Relaxed structures from a DFT study of Pt on Ti's site in Ti (P63/mmc)

They can include metastable forms and reference structures, such as a clean host or a free molecule. Learned potentials proposed many of the starting structures, and made any amorphous part.

A periodic cell (PtTi95), relaxed in PBEsol:
96
Lattice="11.6032 0 0 -5.8016 10.0487 0 0 0 13.7671" pbc="T T T"
Pt 0.003 1.676 1.146
Ti 2.895 1.736 1.143
Ti 5.808 1.676 1.141
Ti 8.723 1.737 1.141
Ti -1.491 4.148 1.141
Ti 1.5 4.143 1.141
Ti 4.359 4.189 1.143
Ti 7.254 4.191 1.143
Ti -2.9 6.702 1.143
Ti 0.003 6.664 1.142
Ti 2.903 6.697 1.142
Ti 5.803 6.695 1.142
Ti -4.409 9.194 1.141
Ti -1.479 9.231 1.142
Ti 1.485 9.23 1.143
Ti 4.409 9.192 1.143
Ti 1.43 0.85 3.417
Ti 4.35 0.839 3.43
Ti 7.265 0.84 3.428
Ti 10.179 0.849 3.422
Ti 0.003 3.325 3.42
Ti 5.805 3.357 3.433
Ti -1.445 5.855 3.431
Ti 1.45 5.855 3.429
Ti 4.361 5.858 3.434
Ti 7.247 5.86 3.434
Ti -2.902 8.383 3.43
Ti 0.002 8.375 3.408
Ti 2.906 8.379 3.43
Ti 2.936 3.369 3.469
Ti 8.675 3.37 3.469
Ti 5.804 8.336 3.469
Ti 0.004 1.677 5.665
Ti 2.895 1.666 5.731
Ti 5.805 1.681 5.722
Ti 8.715 1.667 5.73
Ti -1.434 4.186 5.731
Ti 1.439 4.186 5.73
Ti 4.358 4.191 5.742
Ti 7.251 4.191 5.741
Ti -2.902 6.7 5.72
Ti 0.003 6.71 5.724
Ti 2.906 6.699 5.721
Ti 5.805 6.697 5.742
Ti -4.345 9.227 5.729
Ti -1.44 9.209 5.725
Ti 1.446 9.209 5.723
Ti 4.349 9.225 5.73
Ti 1.447 0.842 8.026
Ti 4.357 0.838 8.025
Ti 7.254 0.837 8.025
Ti 10.165 0.844 8.027
Ti 0.004 3.341 8.026
Ti 2.901 3.349 8.025
Ti 5.805 3.345 8.025
Ti 8.708 3.349 8.027
Ti -1.446 5.866 8.026
Ti 1.453 5.865 8.026
Ti 4.349 5.867 8.025
Ti 7.262 5.866 8.025
Ti -2.896 8.375 8.026
Ti 0.005 8.375 8.024
Ti 2.902 8.375 8.025
Ti 5.807 8.38 8.027
Ti 2.896 1.665 10.323
Ti 5.806 1.681 10.331
Ti 8.718 1.664 10.323
Ti -1.433 4.185 10.321
Ti 1.44 4.183 10.324
Ti 4.359 4.19 10.31
Ti 7.251 4.19 10.31
Ti -2.902 6.698 10.33
Ti 0.003 6.709 10.327
Ti 2.907 6.697 10.331
Ti 5.805 6.696 10.31
Ti -4.343 9.227 10.325
Ti -1.438 9.208 10.327
Ti 1.446 9.207 10.327
Ti 4.349 9.225 10.322
Ti 0.003 1.674 10.385
Ti 4.349 0.84 12.618
Ti 7.265 0.839 12.62
Ti 10.181 0.85 12.634
Ti 1.435 0.857 12.636
Ti 0.004 3.325 12.633
Ti 2.939 3.369 12.583
Ti 5.807 3.36 12.617
Ti 8.673 3.37 12.583
Ti -1.445 5.857 12.621
Ti 1.449 5.856 12.621
Ti 4.361 5.859 12.616
Ti 7.25 5.86 12.617
Ti 5.803 8.339 12.583
Ti -2.901 8.381 12.62
Ti 0.005 8.375 12.643
Ti 2.909 8.381 12.619
